Relaxed structures: amorphous SiO2/HfO2 with an oxide layer of 75% Lu and 25% Ce

Each slab has the added oxide between SiO2 below and HfO2 above. Learned potentials melted, quenched and relaxed it. DFT then relaxed only its middle, for up to 12 steps.

A slab (Ce2Hf24Lu6O109Si24), relaxed in r2SCAN:
165
Lattice="10.5 0 0 0 10.5 0 0 0 29" pbc="T T F"
O 6.674 5.241 5.264
O 9.338 4.465 5.405
O 5.724 2.921 5.509
O 8.583 6.984 5.494
O 5.652 0.36 5.638
O 3.814 4.537 5.72
O 0.122 8.522 5.736
O 7.84 9.416 5.732
O 0.932 2.723 5.781
Si 8.158 5.497 5.894
O 5.369 8.294 5.884
O 1.144 0.239 5.979
Si 5.435 4.437 5.963
O 3.397 1.702 6.072
O 3.029 6.829 6.101
Si 9.041 8.372 6.15
Si 5.002 1.686 6.255
Si 6.322 9.556 6.298
Si 0.051 3.935 6.359
Si 1.845 1.586 6.481
O 1.177 5.092 6.581
O 2.973 9.179 6.626
Si 1.333 9.261 6.583
Si 2.759 5.348 6.682
Si 4.019 7.942 6.716
O 5.596 4.886 7.525
O 8.157 5.403 7.521
O 5.412 1.902 7.8
O 9.838 3.473 7.753
O 8.956 8.503 7.772
O 6.14 9.698 7.916
O 1.737 1.59 8.101
O 0.969 8.95 8.139
O 4.577 7.365 8.153
O 3.217 5.222 8.265
Si 8.679 4.283 8.572
Si 4.744 5.787 8.578
O 9.903 0.354 8.834
Si 9.995 9.21 8.784
O 7.448 3.324 9.03
Si 6.169 2.339 9.177
Si 0.759 1.194 9.356
Si 6.224 9.937 9.472
O 6.701 0.948 9.81
O 9.43 4.732 9.954
O 5.206 5.669 10.095
O 7.245 8.883 10.085
O 4.795 9.62 10.128
O 0.463 2.543 10.202
O 5.174 3.072 10.236
O 9.724 8.508 10.207
O 1.504 0.145 10.376
Si 10.241 3.744 11.02
Si 5.219 4.424 11.158
Si 8.371 8.612 11.169
Si 4.618 9.463 11.727
Si 1.695 9.88 11.792
O 0.667 4.758 11.905
O 3.071 9.071 11.925
O 9.157 3.035 12.015
O 6.573 4.533 12.042
O 8.272 7.229 11.992
O 3.946 4.512 12.165
O 0.613 8.73 12.185
O 4.763 0.527 12.265
Lu 10.319 6.753 12.422
O 8.414 9.743 12.357
O 5.584 8.487 12.514
O 1.432 0.444 13.005
Ce 7.812 3.663 13.471
Si 5.254 0.973 13.703
Ce 2.549 4.92 13.705
Lu 10.089 9.842 13.713
O 6.084 2.381 13.863
O 1.43 6.666 13.858
Lu 7.116 8.548 13.918
O 9.527 7.727 14.3
O 9.462 4.533 14.549
O 6.21 10.448 14.52
O 4.074 1.286 14.804
O 1.845 3.143 14.789
Lu 2.048 0.784 15.014
O 10.402 1.449 15.166
O 1.064 9.32 15.299
O 3.714 6.092 15.466
O 6.116 7.512 15.507
O 8.648 9.892 15.507
Hf 0.524 7.453 15.633
O 8.063 2.03 15.897
Hf 0.175 3.705 15.864
Si 9.147 0.843 15.979
Si 4.589 7.408 15.969
O 3.796 8.836 16.009
O 1.132 5.473 16.105
Lu 5.844 1.562 16.175
O 1.867 0.5 17.424
O 6.431 3.265 17.43
O 9.756 7.591 17.355
Hf 2.745 5.512 17.521
O 1.855 7.519 17.48
O 9.542 0.633 17.573
O 4.397 0.68 17.649
O 1.52 3.565 17.576
O 9.491 3.676 17.582
O 4.454 7.032 17.607
O 7.012 0.495 17.715
O 3.975 3.852 17.709
Lu 8.251 9.107 17.741
Hf 2.952 9.243 17.838
Hf 2.877 2.151 18.218
Hf 8.043 2.294 18.165
O 6.577 8.838 18.999
O 6.674 5.541 19.139
O 1.469 5.619 19.099
Hf 0.281 7.342 19.115
Hf 5.49 3.903 19.168
Hf 0.185 3.972 19.237
Hf 5.629 0.303 19.25
Hf 0.316 0.371 19.253
Hf 5.566 7.094 19.307
O 1.405 9.185 19.284
O 4.106 9.223 19.538
O 1.434 2.051 19.587
O 9.385 9.197 19.584
O 4.166 2.112 19.73
O 6.682 2.142 19.664
O 9.41 2.152 19.71
O 4.119 5.587 19.686
O 9.572 5.668 19.698
O 0.056 0.374 21.333
O 5.304 0.366 21.328
O 0.05 3.883 21.33
O 5.298 3.869 21.323
O 0.058 7.388 21.34
O 5.306 7.364 21.331
O 2.775 0.372 21.525
O 8.025 0.373 21.529
O 2.769 3.872 21.516
O 8.022 3.878 21.523
O 2.776 7.375 21.528
O 8.028 7.377 21.535
Hf 3.885 2.123 21.805
Hf 9.135 2.127 21.81
Hf 3.889 5.621 21.807
Hf 9.14 5.627 21.819
Hf 3.891 9.123 21.812
Hf 9.144 9.127 21.824
Hf 1.302 0.376 22.918
Hf 6.551 0.37 22.916
Hf 1.301 3.876 22.913
Hf 6.547 3.871 22.912
Hf 1.307 7.377 22.923
Hf 6.552 7.37 22.92
O 0.001 2.135 23.284
O 2.445 2.127 23.335
O 5.25 2.122 23.282
O 7.692 2.124 23.335
O 0.009 5.631 23.293
O 2.451 5.622 23.334
O 5.254 5.615 23.285
O 7.697 5.62 23.344
O 0.007 9.135 23.304
O 2.45 9.127 23.34
O 5.255 9.119 23.289
O 7.697 9.124 23.346

A slab (Ce2Hf24Lu6O109Si24), relaxed in r2SCAN:
165
Lattice="10.5 0 0 0 10.5 0 0 0 29" pbc="T T F"
O 9.456 5.36 5.112
O 6.75 5.894 5.134
O 4.896 7.964 5.108
O 4.37 0.25 5.409
O 0.571 7.324 5.409
O 1.628 4.806 5.495
O 2.514 9.02 5.51
O 4.18 5.397 5.566
Si 5.356 6.507 5.727
Si 0.357 5.767 5.848
Si 4.083 9.208 5.833
O 6.089 2.103 5.875
O 3.513 2.834 5.853
Si 8.049 5.33 5.939
O 0.042 10.028 5.863
Si 1.043 8.726 6.069
Si 4.574 1.642 6.227
Si 3.06 4.377 6.167
O 7.927 3.803 6.447
O 8.487 1.21 6.644
Si 7.349 2.369 6.856
Si 9.803 0.37 7.067
O 8.207 6.273 7.26
O 5.62 6.753 7.31
O 4.476 9.098 7.413
O 0.142 5.611 7.468
O 1.114 8.47 7.661
O 4.504 1.344 7.831
O 0.369 1.413 7.771
O 2.906 4.525 7.79
Si 4.758 7.742 8.247
O 9.441 9.755 8.195
O 6.78 2.412 8.392
Si 9.351 6.058 8.373
O 3.315 7.041 8.414
Si 0.017 8.71 8.819
Si 3.333 5.529 8.946
Si 5.471 1.639 9.092
O 9.536 7.446 9.12
Si 0.214 1.998 9.331
O 9.173 2.486 9.382
O 4.853 5.234 9.365
O 8.973 5.045 9.548
O 5.53 8.095 9.632
O 1.117 3.286 9.773
O 5.54 0.199 9.859
O 4.813 2.657 10.141
Ce 6.672 5.875 10.125
O 2.33 5.483 10.172
O 0.844 8.821 10.194
Si 8.662 3.616 10.425
O 0.473 0.94 10.502
O 7.076 3.839 10.475
O 3.399 9.055 10.743
Si 5.004 9.375 10.666
Si 1.762 4.19 10.951
Si 1.915 8.815 11.428
Si 4.67 3.328 11.597
O 3.019 3.45 11.695
O 9.253 3.53 11.855
O 5.279 4.842 11.947
O 7.349 6.327 12.018
Si 0.531 0.803 12.148
O 0.911 4.893 12.127
O 5.688 9.217 12.06
O 1.645 10.119 12.345
O 1.74 7.475 12.361
O 9.605 0.247 12.659
O 5.009 2.373 12.824
O 0.923 2.149 12.949
Si 6.382 5.509 13.049
Si 1.501 6.057 13.199
O 2.911 5.446 13.699
Lu 9.795 3.731 13.902
O 7.12 4.356 13.877
O 5.611 6.65 13.902
Lu 2.774 2.94 14.02
Lu 6.11 8.993 14.076
Si 8.939 0.364 14.157
O 8.206 1.851 14.176
O 0.417 5.83 14.364
O 8.018 9.591 14.41
Hf 6.25 2.48 14.533
O 5.61 0.576 14.896
O 2.847 1.046 14.991
O 4.502 3.797 15.024
O 10.134 0.446 15.261
Hf 4.283 5.764 15.295
O 1.177 3.096 15.58
O 9.22 4.536 15.833
O 4.975 8.591 15.888
Hf 4.184 0.005 16.249
Hf 1.22 1.055 16.158
O 6.698 2.992 16.381
O 2.776 6.404 16.379
O 5.837 5.857 16.537
Lu 0.674 5.107 16.7
O 2.329 9.657 16.694
Hf 7.577 4.841 16.875
O 3.997 1.786 17.36
Lu 6.173 7.87 17.693
Hf 2.629 7.96 17.822
O 7.862 6.594 17.897
O 5.063 10.095 18.059
O 1.231 1.297 18.162
O 1.029 6.95 18.205
O 7.823 0.681 18.252
Ce 6.254 2.072 18.374
O 2.001 4.318 18.494
O 9.962 4.793 18.584
O 4.385 7.214 18.591
O 7.308 3.948 18.669
Hf 2.861 2.582 18.77
O 4.554 3.604 19.338
O 10.006 9.345 19.323
O 2.73 9.278 19.517
Hf 0.845 5.655 19.746
O 6.609 8.886 19.747
Hf 0.978 0.05 19.849
Lu 8.165 5.573 19.776
Hf 4.476 5.52 19.878
Hf 8.319 10.202 19.863
Hf 4.837 9.768 20.011
O 6.047 0.961 20.328
O 9.77 1.116 20.433
O 2.685 1.399 20.369
O 2.73 6.31 20.417
O 6.194 6.264 20.389
O 9.811 6.646 20.485
O 0.993 5.218 22.018
O 4.5 5.219 22.02
O 7.994 5.215 22.021
O 0.993 10.468 22.018
O 4.503 10.468 22.019
O 7.994 10.466 22.022
O 0.992 2.491 22.21
O 4.495 2.493 22.212
O 7.992 2.491 22.218
O 0.995 7.743 22.21
O 4.497 7.743 22.213
O 7.995 7.742 22.216
Hf 2.745 1.379 22.501
Hf 6.244 1.375 22.507
Hf 9.742 1.376 22.504
Hf 2.745 6.629 22.502
Hf 6.246 6.626 22.506
Hf 9.744 6.627 22.503
Hf 0.994 3.963 23.6
Hf 4.495 3.962 23.602
Hf 7.994 3.962 23.605
Hf 0.996 9.213 23.6
Hf 4.498 9.213 23.602
Hf 7.997 9.211 23.605
O 2.746 0.005 23.97
O 6.245 0.002 23.98
O 9.745 0.004 23.977
O 2.743 2.815 24.026
O 6.242 2.812 24.032
O 9.745 2.814 24.029
O 2.744 5.255 23.971
O 6.244 5.253 23.979
O 9.743 5.255 23.976
O 2.746 8.065 24.027
O 6.246 8.061 24.031
O 9.748 8.064 24.028

A slab (Ce2Hf24Lu6O109Si24), relaxed in r2SCAN:
165
Lattice="10.5 0 0 0 10.5 0 0 0 29" pbc="T T F"
O 3.771 7.743 5.153
O 9.585 5.311 5.256
O 9.933 0.17 5.431
O 9.465 2.635 5.379
O 1.26 6.575 5.43
O 5.697 9.625 5.433
O 1.648 9.165 5.531
O 7.476 1.032 5.794
Si 2.315 7.725 5.849
O 9.752 8.157 5.809
O 6.062 6.858 5.924
Si 5.131 8.196 5.94
Si 10.224 6.617 5.994
Si 9.016 1.282 6.147
O 4.958 1.707 6.13
Si 0.182 9.459 6.147
Si 9.757 3.975 6.184
Si 6.038 0.501 6.256
O 5.662 4.224 6.498
O 0.708 3.971 6.902
Si 4.71 3.021 7.068
O 3.136 3.356 7.096
Si 5.891 5.716 7.098
O 8.655 4.036 7.373
O 2.402 7.455 7.459
O 4.741 8.423 7.511
O 9.818 6.382 7.566
O 0.458 9.829 7.723
O 6.136 0.165 7.816
O 9.345 1.273 7.768
Si 1.774 3.389 7.967
O 4.539 5.926 7.99
O 7.151 5.95 8.087
Si 8.667 5.42 8.207
Si 3.788 7.325 8.266
O 1.317 1.88 8.398
Si 0.189 0.711 8.556
O 5.104 2.772 8.612
Si 5.793 1.175 9.143
O 1.977 4.416 9.209
O 9.203 5.297 9.707
O 3.327 7.041 9.793
O 7.081 1.709 9.959
O 10.407 0.547 10.072
O 0.148 8.207 10.135
O 4.853 0.324 10.152
Lu 1.115 6.481 10.272
Ce 3.89 4.764 10.423
Si 8.642 5.082 11.228
O 2.486 10.377 11.308
Si 7.77 1.98 11.421
O 8.42 3.5 11.425
O 7.278 5.951 11.396
Si 3.935 0.431 11.565
Ce 0.355 9.677 11.618
O 4.088 2.099 11.755
O 2.666 5.018 11.813
O 8.774 0.888 11.946
O 5.603 4.165 11.898
O 9.931 5.703 12.001
O 1.495 7.263 12.24
O 6.623 1.978 12.63
Si 6.239 5.572 12.626
Si 5.21 2.775 12.742
O 4.92 6.41 12.849
Si 0.073 6.898 13.016
O 4.543 10.297 12.974
O 9.742 8.232 13.077
O 0.438 0.516 13.547
O 7.261 5.229 13.826
Lu 2.923 6.389 13.865
Lu 8.755 0.895 14.09
O 4.597 3.23 14.103
O 0.652 6.078 14.263
O 3.157 8.379 14.347
O 7.519 9.872 14.376
Si 4.067 9.691 14.457
O 3.194 0.376 15.218
O 7.258 7.421 15.218
Hf 1.155 0.652 15.29
O 1.486 2.549 15.276
O 8.332 2.637 15.301
Si 7.376 5.821 15.374
Lu 0.358 4.355 15.489
Si 6.944 8.961 15.531
O 5.313 9.374 15.509
O 9.788 0.211 15.921
Lu 3.71 2.803 15.929
O 2.424 5.061 15.883
O 8.849 5.396 15.989
O 6.037 5.287 16.093
O 5.813 2.013 16.341
Si 7.322 2.541 16.529
O 7.392 9.343 17.089
O 7.445 3.795 17.628
O 0.362 4.056 17.61
Lu 5.564 0.104 17.747
O 7.817 1.407 17.69
O 4.058 4.029 17.723
O 3.67 1.457 17.8
O 0.483 6.526 17.846
O 0.709 9.324 17.798
Hf 9.44 0.053 17.899
O 0.654 1.328 17.859
O 4.016 6.561 17.902
O 3.804 9.351 17.877
Hf 2.304 5.362 17.971
O 7.482 6.474 18.031
Hf 5.692 5.33 18.093
Hf 9.245 5.372 18.134
Hf 2.261 10.488 18.453
O 9.151 9.055 19.249
Hf 0.478 2.745 19.322
Hf 0.523 7.914 19.347
Hf 7.498 2.631 19.421
Hf 4.023 2.733 19.365
O 2.216 3.875 19.408
Hf 7.443 7.949 19.387
Hf 4.025 7.978 19.376
O 5.836 9.097 19.369
O 9.2 3.869 19.537
O 5.805 3.88 19.572
O 5.756 1.355 19.678
O 9.291 1.296 19.759
O 2.237 6.594 19.753
O 5.71 6.603 19.848
O 9.317 6.593 19.838
O 2.249 1.399 19.916
O 2.232 9.098 19.874
O 0.499 2.491 21.482
O 4.005 2.491 21.475
O 7.503 2.492 21.478
O 0.504 7.742 21.492
O 4.006 7.743 21.492
O 7.508 7.745 21.493
O 0.505 5.216 21.679
O 4.005 5.217 21.675
O 7.504 5.219 21.68
O 0.503 10.465 21.679
O 4.004 10.463 21.678
O 7.504 10.464 21.686
Hf 2.254 1.081 21.962
Hf 5.754 1.079 21.963
Hf 9.253 1.082 21.968
Hf 2.256 6.333 21.973
Hf 5.755 6.334 21.972
Hf 9.255 6.335 21.974
Hf 0.504 3.745 23.066
Hf 4.004 3.744 23.06
Hf 7.502 3.743 23.064
Hf 0.504 8.998 23.074
Hf 4.003 8.998 23.075
Hf 7.504 8.996 23.078
O 5.753 2.45 23.433
O 2.255 2.452 23.431
O 9.25 2.452 23.439
O 2.254 7.704 23.446
O 5.755 7.702 23.448
O 9.257 7.704 23.449
O 2.256 4.892 23.493
O 5.752 4.891 23.493
O 9.254 4.892 23.494
O 2.254 10.148 23.496
O 5.751 10.145 23.5
O 9.255 10.147 23.5

A slab (Ce2Hf24Lu6O109Si24), relaxed in r2SCAN:
165
Lattice="10.5 0 0 0 10.5 0 0 0 29" pbc="T T F"
O 0.125 0.099 5.13
O 0.422 7.996 5.188
O 2.744 9.601 5.337
O 8.546 9.056 5.434
O 8.246 1.367 5.555
Si 1.164 9.407 5.596
O 7.656 3.997 5.739
O 8.871 6.288 5.697
Si 9.131 0.048 5.837
Si 9.46 7.758 5.918
O 4.395 0.877 6.287
O 6.388 6.367 6.274
O 4.925 8.612 6.352
Si 7.792 2.586 6.544
Si 7.702 5.45 6.473
Si 3.871 9.848 6.522
O 3.899 6.18 6.994
Si 5.206 7.167 7.035
O 3.931 3.467 7.098
O 6.352 2.299 7.198
O 1.158 9.436 7.207
Si 4.771 2.083 7.33
O 9.299 10.493 7.466
O 9.624 7.905 7.553
O 8.867 2.793 7.755
Si 3.706 4.853 7.93
Si 10.282 9.322 8.014
O 7.91 5.144 8.079
O 3.472 9.816 8.11
O 2.251 5.004 8.629
O 5.641 7.363 8.6
O 4.45 1.598 8.843
Si 8.786 3.986 8.866
O 4.776 4.985 9.161
O 10.237 4.529 9.317
Si 4.02 0.112 9.436
Si 1.069 5.445 9.619
O 10.49 9.574 9.617
O 0.813 7.005 9.69
Si 4.962 6.509 9.776
O 5.418 9.967 10.022
O 8.001 3.509 10.211
O 3.595 7.159 10.238
O 7.999 9.858 10.547
O 2.874 10.37 10.513
Lu 2.039 8.406 10.701
Si 9.55 9.917 10.906
O 6.476 1.531 11.121
O 1.669 4.957 11.092
O 5.945 6.379 11.067
Si 6.531 10.38 11.103
O 9.884 0.941 11.39
Si 7.184 2.916 11.456
O 10.108 8.805 12.006
O 6.352 4.073 12.227
Si 2.489 5.621 12.294
Si 5.576 5.507 12.369
O 10.014 6.136 12.448
O 4.002 5.108 12.469
O 2.336 7.204 12.597
O 6.41 9.777 12.578
Si 9.642 1.884 12.674
O 8.175 2.566 12.735
O 0.097 3.254 12.659
Si 9.838 7.642 13.148
Si 0.034 4.823 13.273
O 1.656 4.925 13.613
O 6.088 6.27 13.687
O 8.447 7.781 13.936
O 2.469 0.555 13.96
O 10.012 1.103 14
Lu 6.352 8.435 14.114
Lu 1.562 2.354 14.337
O 4.165 8.86 14.259
O 0.389 7.704 14.41
O 9.645 4.79 14.612
Ce 7.44 4.297 14.834
Lu 2.491 7.561 14.798
O 5.512 3.867 14.876
Si 3.479 10.23 14.879
O 4.684 0.787 15.241
O 2.965 2.95 15.799
O 7.306 1.814 15.864
O 2.535 9.442 16.027
Lu 9.45 0.711 16.089
Si 6.027 0.775 16.125
O 0.444 2.276 16.089
O 3.041 5.968 16.055
Lu 9.465 7.23 16.052
O 6.496 9.712 16.095
Hf 4.166 4.377 16.242
O 7.612 5.917 16.167
O 8.948 9.188 16.445
O 0.713 7.508 17.636
O 5.647 1.182 17.661
O 5.829 4.155 17.707
O 0.456 0.312 17.761
Ce 1.766 2.383 17.785
O 0.682 4.407 17.915
O 6.099 7.528 17.912
O 3.111 0.566 18.048
O 8.427 4.043 18.032
Hf 7.429 9.118 17.98
O 8.316 0.7 18.075
O 3.269 4.248 18.072
O 8.594 7.371 18.097
O 3.25 7.67 18.151
Hf 2.021 9.361 18.154
Hf 7.205 5.801 18.296
Hf 2.006 5.949 18.327
Hf 7.207 2.436 18.376
O 5.814 9.556 19.332
Hf 9.845 0.544 19.511
Hf 4.524 0.694 19.488
O 0.413 2.322 19.538
Hf 9.894 4.152 19.506
Hf 4.724 7.731 19.492
Hf 4.6 4.122 19.603
Hf 9.976 7.614 19.579
O 5.763 5.841 19.739
O 0.613 9.291 19.715
O 5.821 2.442 19.804
O 0.585 5.952 19.832
O 8.537 9.301 19.863
O 3.286 2.412 19.962
O 8.487 2.366 20.001
O 8.503 5.788 19.982
O 3.249 5.865 19.992
O 3.32 9.418 19.967
O 4.42 0.62 21.633
O 9.673 0.622 21.645
O 4.42 4.127 21.638
O 9.672 4.124 21.646
O 4.42 7.62 21.635
O 9.673 7.619 21.645
O 1.893 0.62 21.831
O 7.145 0.621 21.835
O 1.891 4.124 21.825
O 7.146 4.122 21.835
O 1.89 7.618 21.831
O 7.144 7.622 21.837
Hf 3.01 2.373 22.113
Hf 8.263 2.371 22.125
Hf 3.011 5.872 22.117
Hf 8.262 5.873 22.129
Hf 3.008 9.37 22.115
Hf 8.261 9.372 22.127
Hf 0.428 0.62 23.226
Hf 5.671 0.62 23.219
Hf 0.428 4.121 23.226
Hf 5.674 4.122 23.223
Hf 0.426 7.619 23.229
Hf 5.67 7.621 23.223
O 1.575 2.374 23.642
O 4.378 2.372 23.587
O 6.819 2.371 23.646
O 9.632 2.372 23.6
O 1.575 5.867 23.649
O 4.376 5.88 23.596
O 9.63 5.877 23.605
O 1.576 9.368 23.648
O 4.377 9.373 23.588
O 9.633 9.373 23.598
O 6.818 5.87 23.651
O 6.819 9.372 23.651

A slab (Ce2Hf24Lu6O109Si24), relaxed in r2SCAN:
165
Lattice="10.5 0 0 0 10.5 0 0 0 29" pbc="T T F"
O 7.008 1.477 5.178
O 7.602 4.289 5.211
O 7.91 9.407 5.263
O 3.692 1.853 5.378
O 8.846 6.849 5.436
O 3.615 4.779 5.479
O 2.352 7.379 5.554
O 5.194 10.15 5.582
O 0.074 8.82 5.786
Si 6.789 10.482 5.822
Si 7.038 2.917 5.948
O 2.514 9.981 5.88
Si 9.007 8.393 5.989
Si 3.836 0.393 6.132
Si 3.943 3.288 6.133
Si 7.943 5.652 6.083
Si 2.973 6.073 6.301
Si 1.629 8.667 6.274
O 6.534 6.389 6.396
O 5.534 3.272 6.488
O 8.116 2.613 7.114
O 1.665 5.462 7.052
O 4.109 6.675 7.307
O 2.869 3.189 7.362
O 8.678 5.124 7.447
O 6.96 10.434 7.443
O 8.649 8.45 7.587
O 3.984 0.674 7.737
O 0.127 3.354 7.666
Si 5.672 6.67 7.727
Si 1.584 4.051 7.83
O 1.655 8.47 7.901
Si 9.042 3.619 7.962
O 6.181 8.06 8.423
Si 7.398 9.168 8.363
O 5.913 5.393 8.695
O 0.556 0.34 8.986
Si 1.246 9.419 9.109
Si 3.733 0.501 9.355
O 1.814 4.529 9.4
O 8.802 3.396 9.548
O 8.037 9.528 9.765
O 2.704 9.761 9.798
O 3.037 1.803 9.937
O 0.228 8.559 10.093
O 5.043 0.076 10.29
Si 5.738 5.836 10.283
O 4.47 6.853 10.613
Si 9.37 9.228 10.634
O 7.091 6.613 10.723
Lu 1.308 1.147 10.887
Si 1.65 4.393 10.983
O 0.471 3.184 11.107
Si 9.299 3.52 11.083
O 9.699 0.179 11.314
O 5.572 4.584 11.269
Si 5.536 0.631 11.739
O 5.252 2.193 11.708
O 3.029 3.824 11.745
O 9.055 4.926 11.713
O 8.784 8.279 11.81
O 7.093 0.352 11.929
O 1.243 5.54 12.012
Si 7.32 7.599 11.985
O 8.681 2.394 12.057
Si 4.628 3.581 12.113
Si 4.441 7.606 12.088
O 5.903 8.386 12.168
Si 8.571 0.82 12.351
O 3.306 8.681 12.479
O 2.129 0.486 12.693
O 4.802 0.191 13.196
O 4.349 6.439 13.199
O 7.588 6.872 13.394
Si 3.21 10.061 13.38
Lu 9.526 5.827 13.477
O 8.948 0.182 13.731
O 4.67 3.851 13.714
Lu 2.571 5.046 13.746
Ce 6.131 5.628 14.574
O 8.127 4.786 14.704
O 0.784 5.867 14.706
O 2.175 3.104 15.041
O 3.242 9.943 15.004
O 9.684 2.312 15.274
O 6.965 1.652 15.37
Hf 5.399 0.402 15.457
O 3.447 5.542 15.641
Hf 8.755 0.473 15.668
O 6.997 9.626 15.677
O 0.272 0.179 16.148
Hf 3.875 3.682 16.314
O 5.954 4.282 16.268
Hf 0.87 2.36 16.382
Lu 8.102 3.384 16.367
O 6.557 6.804 16.462
O 4.507 1.786 16.655
Ce 1.374 6.035 16.764
O 0.228 7.987 17.035
Hf 1.689 9.491 17
O 10.174 3.976 17.205
O 4.912 9.894 17.221
O 2.87 7.791 17.345
O 2.218 3.714 17.44
Hf 6.444 8.61 17.407
O 8.657 1.433 17.516
O 2.098 0.9 17.812
Hf 6.076 5.509 18.021
O 4.413 4.457 18.207
O 7.789 4.581 18.274
O 8.029 9.163 18.362
Hf 4.36 0.975 18.647
O 5.424 7.387 18.702
O 1.119 5.662 18.852
O 6.221 1.125 19.029
O 1.488 9.148 19.047
Lu 9.913 8.142 19.112
Hf 9.777 4.359 19.204
Hf 8.127 0.857 19.331
Hf 3.364 7.967 19.298
Hf 2.664 4.27 19.441
O 0.961 3.063 19.638
O 3.977 9.833 19.845
Lu 1.14 0.909 19.864
O 3.671 2.482 19.851
O 8.993 2.586 19.941
O 9.325 6.224 19.897
O 3.533 6.128 19.994
O 9.686 10.122 19.96
O 2.542 0.975 21.585
O 7.791 0.958 21.585
O 2.542 4.469 21.579
O 7.791 4.459 21.579
O 2.541 7.977 21.582
O 7.791 7.961 21.583
O 5.071 0.966 21.778
O 10.321 0.968 21.781
O 5.071 4.466 21.775
O 10.321 4.466 21.781
O 5.071 7.969 21.777
O 10.319 7.971 21.782
Hf 3.955 2.717 22.064
Hf 9.207 2.715 22.066
Hf 3.959 6.218 22.06
Hf 9.209 6.215 22.066
Hf 3.954 9.718 22.067
Hf 9.205 9.718 22.069
Hf 1.291 0.971 23.172
Hf 6.54 0.961 23.169
Hf 1.296 4.468 23.167
Hf 6.543 4.461 23.165
Hf 1.293 7.971 23.169
Hf 6.542 7.961 23.168
O 2.589 2.724 23.541
O 7.836 2.71 23.537
O 2.592 6.221 23.533
O 7.84 6.205 23.538
O 2.587 9.722 23.542
O 7.836 9.706 23.543
O 0.146 2.72 23.597
O 5.394 2.714 23.592
O 0.151 6.22 23.592
O 5.398 6.215 23.589
O 0.144 9.723 23.598
O 5.394 9.714 23.595
